Relaxed point defects in Ti4GaN2 (Cmcm)

Each is one defect in a periodic cell, named by the atoms that it adds and removes. Nearby atoms may have rearranged, and its site needn't be the most stable one. Unless it was free, the lattice is the bulk crystal's, which may come from another functional.

Cr in place of one Ti atom (CrGa10N20Ti39, net moment 2.1 μB), relaxed in r2SCAN:
70
Lattice="-7.7852 -5.168 0 7.7852 -5.168 0 0 0 10.7417" pbc="T T T"
Ti -4.67 -5.168 0.008
Ti 4.67 -5.168 0.008
N 0 -6.542 0.643
N -3.114 -6.556 0.659
N 3.114 -6.556 0.659
N -1.563 -1.381 0.652
N 1.563 -1.381 0.652
Ti -1.555 -7.828 1.114
Ti 1.555 -7.828 1.114
Ti -3.1 -2.686 1.125
Ti 3.1 -2.686 1.125
Ti 0 -2.646 1.099
Ga 0 -9.209 2.685
Cr 0 -6.208 2.685
Ti -6.237 -6.054 2.685
Ti -3.115 -6.058 2.685
Ti 3.115 -6.058 2.685
Ti 6.237 -6.054 2.685
Ga -1.474 -4.1 2.685
Ga 1.474 -4.1 2.685
Ga -4.673 -4.046 2.685
Ga 4.673 -4.046 2.685
Ti -3.1 -2.686 4.246
Ti 3.1 -2.686 4.246
Ti -1.555 -7.828 4.257
Ti 1.555 -7.828 4.257
Ti 0 -2.646 4.272
N -3.114 -6.556 4.712
N 3.114 -6.556 4.712
N 0 -6.542 4.727
N -1.563 -1.381 4.719
N 1.563 -1.381 4.719
Ti 0 -10.323 5.373
Ti -4.67 -5.168 5.363
Ti -1.548 -5.163 5.375
Ti 1.548 -5.163 5.375
Ti 4.67 -5.168 5.363
N -1.556 -8.947 6.018
N 1.556 -8.947 6.018
N -3.113 -3.781 6.015
N 0 -3.774 6.012
N 3.113 -3.781 6.015
Ti -3.114 -7.663 6.471
Ti 0 -7.664 6.483
Ti 3.114 -7.663 6.471
Ti -1.559 -2.492 6.48
Ti 1.559 -2.492 6.48
Ga -4.663 -6.295 8.056
Ga -1.56 -6.286 8.056
Ga 1.56 -6.286 8.056
Ga 4.663 -6.295 8.056
Ti -6.223 -4.271 8.056
Ti -3.117 -4.261 8.056
Ti 0 -4.26 8.056
Ti 3.117 -4.261 8.056
Ti 6.223 -4.271 8.056
Ga 0 -1.121 8.056
Ti -3.114 -7.663 9.641
Ti 0 -7.664 9.629
Ti 3.114 -7.663 9.641
Ti -1.559 -2.492 9.632
Ti 1.559 -2.492 9.632
N -1.556 -8.947 10.095
N 1.556 -8.947 10.095
N -3.113 -3.781 10.097
N 0 -3.774 10.1
N 3.113 -3.781 10.097
Ti 0 -10.323 10.74
Ti -1.548 -5.163 10.738
Ti 1.548 -5.163 10.738
